Relaxed structures: Pd(111) on La2SiO5(−101) (X1 oxyorthosilicate structure)

The metal film is strained to fit the substrate, and the learned potential PET-MAD placed it. DFT then relaxed the substrate's upper half and the film's two nearest planes, with the rest of the film rigid.

The substrate's slab alone (16 La, 40 O and 8 Si atoms), relaxed in r2SCAN+rVV10:
64
Lattice="0 7.4629 0 -9.7047 0 0 0 0 31.356" pbc="T T F"
O -1.15 0.617 5.5
O -4.599 3.894 5.761
O -7.136 2.738 5.928
O -2.465 5.598 6.047
O -7.154 6.543 6.165
La -8.573 0.905 6.425
La -2.511 2.685 6.361
Si -1.699 6.926 6.542
Si -5.698 3.066 6.633
La -4.842 6.151 6.825
La -8.412 4.7 6.858
O -0.263 2.878 7.126
O -4.922 1.775 7.206
O -0.341 6.518 7.402
O -2.771 0.322 7.454
O -6.142 4.211 7.765
O -2.663 3.203 8.635
O -8.469 0.986 8.927
O -6.057 7.144 8.937
O -3.936 5.603 9.116
O -8.627 4.664 9.195
La -3.975 1.091 9.443
La -0.358 2.798 9.576
Si -3.194 4.317 9.734
Si -7.126 0.577 9.789
La -0.274 6.537 9.946
La -6.351 4.889 10.086
O -1.666 0.945 10.34
O -6.379 1.868 10.385
O -4.241 3.455 10.637
O -1.83 4.703 10.556
O -7.688 6.955 10.896
O -4.089 0.476 11.825
O -7.572 3.997 12.092
O -0.278 2.757 12.171
O -5.435 5.586 12.337
O -0.44 6.51 12.378
La -5.459 2.565 12.633
La -1.827 0.919 12.777
Si -4.678 6.872 12.933
Si -8.62 3.138 12.997
La -1.748 4.66 13.149
La -7.837 6.366 13.277
O -3.185 2.792 13.524
O -7.882 1.849 13.611
O -5.749 0.316 13.773
O -3.345 6.458 13.808
O -9.149 4.252 14.097
O -5.667 3.244 14.95
O -1.767 0.939 15.321
O -9.047 7.122 15.27
O -6.887 5.681 15.511
O -1.838 4.576 15.602
La -6.971 1.304 15.894
La -3.399 2.756 15.861
Si -6.112 4.388 16.082
Si -0.411 0.525 16.181
La -3.242 6.553 16.301
La -9.305 4.769 16.373
O -4.661 0.915 16.554
O -9.342 1.847 16.677
O -4.676 4.715 16.79
O -7.208 3.557 16.953
O -0.965 6.842 17.226

The strained film alone (44 Pd atoms), relaxed in r2SCAN+rVV10:
44
Lattice="0 7.4629 0 -9.7047 0 0 0 0 31.356" pbc="T T F"
Pd -2.15 0.029 19.163
Pd -4.797 0.707 19.163
Pd -7.443 1.386 19.163
Pd -0.385 2.064 19.163
Pd -3.032 2.743 19.163
Pd -5.679 3.421 19.163
Pd -8.326 4.099 19.163
Pd -1.268 4.778 19.163
Pd -3.914 5.456 19.163
Pd -6.561 6.135 19.163
Pd -9.208 6.813 19.163
Pd -6.387 0.244 21.423
Pd -9.034 0.922 21.423
Pd -1.976 1.6 21.423
Pd -4.623 2.279 21.423
Pd -7.27 2.957 21.423
Pd -0.212 3.636 21.423
Pd -2.858 4.314 21.423
Pd -5.505 4.993 21.423
Pd -8.152 5.671 21.423
Pd -1.094 6.35 21.423
Pd -3.741 7.028 21.423
Pd -0.904 0.457 23.65
Pd -3.551 1.135 23.65
Pd -6.197 1.813 23.65
Pd -8.844 2.492 23.65
Pd -1.786 3.17 23.65
Pd -4.433 3.849 23.65
Pd -7.08 4.527 23.65
Pd -0.022 5.206 23.65
Pd -2.668 5.884 23.65
Pd -5.315 6.563 23.65
Pd -7.962 7.241 23.65
Pd -2.374 0.004 25.896
Pd -5.021 0.683 25.896
Pd -7.668 1.361 25.896
Pd -0.61 2.04 25.896
Pd -3.256 2.718 25.896
Pd -5.903 3.396 25.896
Pd -8.55 4.075 25.896
Pd -1.492 4.753 25.896
Pd -4.139 5.432 25.896
Pd -6.785 6.11 25.896
Pd -9.432 6.789 25.896
